Relaxed surfaces of TiSnO4 (P-421m)

Miller indices refer to the conventional cell with roughly a = 4.7 Å, c = 6.2 Å. A slab's termination, or an adsorbate's site, needn't be the most stable one. Unless it was free, the lattice is the bulk crystal's, which may come from another functional.

A (110) slab (24 O, 6 Sn and 6 Ti atoms), relaxed in r2SCAN:
36
Lattice="6.1892 0 0 0 6.6069 0 0 0 23.9377" pbc="T T F"
O 0.709 4.955 7.385
O 3.94 4.955 7.42
Ti 5.439 4.955 8.398
O 2.262 0.441 8.504
O 5.488 0.417 8.478
O 2.262 2.863 8.504
O 5.488 2.886 8.478
Sn 2.306 4.955 8.625
Sn 3.886 1.652 8.693
Ti 0.735 1.652 8.832
O 0.745 4.955 10.02
O 3.905 4.955 9.958
O 0.703 1.652 10.638
O 3.92 1.652 10.696
Sn 2.299 1.652 11.969
Ti 5.366 1.652 11.969
O 2.262 3.649 11.969
O 5.5 3.579 11.969
Ti 0.748 4.955 11.969
Sn 3.896 4.955 11.969
O 2.262 6.261 11.969
O 5.5 6.331 11.969
O 3.92 1.652 13.242
O 0.703 1.652 13.299
O 0.745 4.955 13.918
O 3.905 4.955 13.98
Ti 0.735 1.652 15.106
Sn 3.886 1.652 15.245
Sn 2.306 4.955 15.312
O 2.262 0.441 15.434
O 2.262 2.863 15.434
O 5.488 0.417 15.46
O 5.488 2.886 15.46
Ti 5.439 4.955 15.54
O 3.94 4.955 16.518
O 0.709 4.955 16.552

A (110) slab with CO added as an adsorbate (1 C, 25 O, 6 Sn and 6 Ti atoms), relaxed in r2SCAN with the first 22 atoms held:
38
Lattice="6.1892 0 0 0 6.6069 0 0 0 23.9377" pbc="T T F"
O 0.709 4.955 6.135
O 3.94 4.955 6.17
Ti 5.439 4.955 7.148
O 5.488 0.417 7.228
O 5.488 2.886 7.228
O 2.262 0.441 7.254
O 2.262 2.863 7.254
Sn 3.886 1.652 7.443
Sn 2.306 4.955 7.375
Ti 0.735 1.652 7.582
O 3.905 4.955 8.708
O 0.745 4.955 8.77
O 0.703 1.652 9.388
O 3.92 1.652 9.446
Sn 2.299 1.652 10.719
Ti 5.366 1.652 10.719
O 2.262 3.649 10.719
O 5.5 3.579 10.719
Ti 0.748 4.955 10.719
Sn 3.896 4.955 10.719
O 2.262 6.261 10.719
O 5.5 6.331 10.719
O 0.697 1.555 11.977
O 3.943 1.655 12.028
O 0.708 5.088 12.682
O 3.944 5.002 12.758
Ti 0.754 1.632 13.79
O 2.149 2.922 13.863
O 5.675 2.971 13.954
Sn 2.33 4.978 13.976
O 2.319 0.421 14.228
Sn 3.905 1.77 14.163
Ti 5.602 4.973 14.16
O 5.472 0.4 14.273
O 3.953 4.495 15.343
O 0.762 4.937 15.272
C 3.909 3.202 15.937
O 3.89 3.051 17.105

A (110) slab with CO added as an adsorbate (1 C, 25 O, 6 Sn and 6 Ti atoms), relaxed in r2SCAN with the first 22 atoms held:
38
Lattice="6.1892 0 0 0 6.6069 0 0 0 23.9377" pbc="T T F"
O 0.709 4.955 6.135
O 3.94 4.955 6.17
Ti 5.439 4.955 7.148
O 5.488 0.417 7.228
O 5.488 2.886 7.228
O 2.262 0.441 7.254
O 2.262 2.863 7.254
Sn 3.886 1.652 7.443
Sn 2.306 4.955 7.375
Ti 0.735 1.652 7.582
O 3.905 4.955 8.708
O 0.745 4.955 8.77
O 0.703 1.652 9.388
O 3.92 1.652 9.446
Sn 2.299 1.652 10.719
Ti 5.366 1.652 10.719
O 2.262 3.649 10.719
O 5.5 3.579 10.719
Ti 0.748 4.955 10.719
Sn 3.896 4.955 10.719
O 2.262 6.261 10.719
O 5.5 6.331 10.719
O 0.702 1.67 12.03
O 3.923 1.654 12.004
O 0.737 4.931 12.671
O 3.91 4.947 12.732
Ti 0.735 1.67 13.831
Sn 3.887 1.636 14.031
Sn 2.304 4.955 14.046
O 2.236 0.435 14.129
O 5.522 0.408 14.163
O 2.265 2.867 14.197
O 5.485 2.892 14.226
Ti 5.448 4.958 14.278
O 0.711 4.965 15.308
O 3.938 5.019 15.275
C 3.918 1.255 16.492
O 3.973 1.024 17.586

A (110) slab with CO added as an adsorbate (1 C, 25 O, 6 Sn and 6 Ti atoms), relaxed in r2SCAN with the first 22 atoms held:
38
Lattice="6.1892 0 0 0 6.6069 0 0 0 23.9377" pbc="T T F"
O 0.709 4.955 6.135
O 3.94 4.955 6.17
Ti 5.439 4.955 7.148
O 5.488 0.417 7.228
O 5.488 2.886 7.228
O 2.262 0.441 7.254
O 2.262 2.863 7.254
Sn 3.886 1.652 7.443
Sn 2.306 4.955 7.375
Ti 0.735 1.652 7.582
O 3.905 4.955 8.708
O 0.745 4.955 8.77
O 0.703 1.652 9.388
O 3.92 1.652 9.446
Sn 2.299 1.652 10.719
Ti 5.366 1.652 10.719
O 2.262 3.649 10.719
O 5.5 3.579 10.719
Ti 0.748 4.955 10.719
Sn 3.896 4.955 10.719
O 2.262 6.261 10.719
O 5.5 6.331 10.719
O 3.919 1.655 11.975
O 0.703 1.653 12.068
O 3.908 4.948 12.73
O 0.738 4.954 12.672
Ti 0.729 1.643 13.909
Sn 3.881 1.659 13.961
Sn 2.302 4.955 14.047
O 2.278 0.434 14.154
O 5.461 0.407 14.177
O 2.274 2.872 14.171
O 5.467 2.898 14.193
Ti 5.428 4.955 14.281
O 0.706 4.968 15.304
O 3.934 4.96 15.27
C 0.762 1.586 16.354
O 0.759 1.533 17.474

A (110) slab (24 O, 6 Sn and 6 Ti atoms), relaxed in HSE06+D4 with the first 22 atoms held:
36
Lattice="6.1892 0 0 0 6.6069 0 0 0 23.9377" pbc="T T F"
O 0.709 4.955 6.135
O 3.94 4.955 6.17
Ti 5.439 4.955 7.148
O 5.488 0.417 7.228
O 5.488 2.886 7.228
O 2.262 0.441 7.254
O 2.262 2.863 7.254
Sn 3.886 1.652 7.443
Sn 2.306 4.955 7.375
Ti 0.735 1.652 7.582
O 3.905 4.955 8.708
O 0.745 4.955 8.77
O 0.703 1.652 9.388
O 3.92 1.652 9.446
Sn 2.299 1.652 10.719
Ti 5.366 1.652 10.719
O 2.262 3.649 10.719
O 5.5 3.579 10.719
Ti 0.748 4.955 10.719
Sn 3.896 4.955 10.719
O 2.262 6.261 10.719
O 5.5 6.331 10.719
O 0.699 1.652 12.037
O 3.923 1.652 11.97
O 0.745 4.955 12.642
O 3.902 4.955 12.715
Ti 0.732 1.652 13.828
Sn 3.884 1.652 13.96
Sn 2.301 4.955 14.028
O 2.261 0.446 14.14
O 2.261 2.858 14.14
O 5.485 0.423 14.17
O 5.485 2.88 14.17
Ti 5.43 4.955 14.251
O 0.698 4.955 15.248
O 3.941 4.955 15.221

A (110) slab with CO added as an adsorbate (1 C, 25 O, 6 Sn and 6 Ti atoms), relaxed in HSE06+D4 with the first 22 atoms held:
38
Lattice="6.1892 0 0 0 6.6069 0 0 0 23.9377" pbc="T T F"
O 0.709 4.955 6.135
O 3.94 4.955 6.17
Ti 5.439 4.955 7.148
O 5.488 0.417 7.228
O 5.488 2.886 7.228
O 2.262 0.441 7.254
O 2.262 2.863 7.254
Sn 3.886 1.652 7.443
Sn 2.306 4.955 7.375
Ti 0.735 1.652 7.582
O 3.905 4.955 8.708
O 0.745 4.955 8.77
O 0.703 1.652 9.388
O 3.92 1.652 9.446
Sn 2.299 1.652 10.719
Ti 5.366 1.652 10.719
O 2.262 3.649 10.719
O 5.5 3.579 10.719
Ti 0.748 4.955 10.719
Sn 3.896 4.955 10.719
O 2.262 6.261 10.719
O 5.5 6.331 10.719
O 0.698 1.663 12.017
O 3.926 1.653 11.981
O 0.739 4.942 12.647
O 3.907 4.95 12.716
Ti 0.733 1.661 13.804
Sn 3.886 1.646 13.992
Sn 2.303 4.956 14.015
O 2.245 0.441 14.107
O 5.512 0.415 14.139
O 2.257 2.864 14.14
O 5.496 2.887 14.174
Ti 5.443 4.959 14.243
O 3.944 4.988 15.228
O 0.703 4.963 15.257
C 3.9 1.431 16.485
O 3.928 1.286 17.589

A (110) slab with CO added as an adsorbate (1 C, 25 O, 6 Sn and 6 Ti atoms), relaxed in HSE06+D4 with the first 22 atoms held:
38
Lattice="6.1892 0 0 0 6.6069 0 0 0 23.9377" pbc="T T F"
O 0.709 4.955 6.135
O 3.94 4.955 6.17
Ti 5.439 4.955 7.148
O 5.488 0.417 7.228
O 5.488 2.886 7.228
O 2.262 0.441 7.254
O 2.262 2.863 7.254
Sn 3.886 1.652 7.443
Sn 2.306 4.955 7.375
Ti 0.735 1.652 7.582
O 3.905 4.955 8.708
O 0.745 4.955 8.77
O 0.703 1.652 9.388
O 3.92 1.652 9.446
Sn 2.299 1.652 10.719
Ti 5.366 1.652 10.719
O 2.262 3.649 10.719
O 5.5 3.579 10.719
Ti 0.748 4.955 10.719
Sn 3.896 4.955 10.719
O 2.262 6.261 10.719
O 5.5 6.331 10.719
O 0.694 1.555 11.96
O 3.945 1.656 12.008
O 3.94 5.002 12.743
O 0.708 5.077 12.658
Ti 0.749 1.64 13.76
O 2.143 2.911 13.829
O 5.684 2.965 13.915
Sn 2.327 4.968 13.944
Sn 3.904 1.75 14.12
Ti 5.603 4.96 14.119
O 2.319 0.413 14.18
O 5.475 0.397 14.225
O 0.749 4.937 15.221
O 3.953 4.458 15.284
C 3.904 3.175 15.863
O 3.859 3.009 17.025
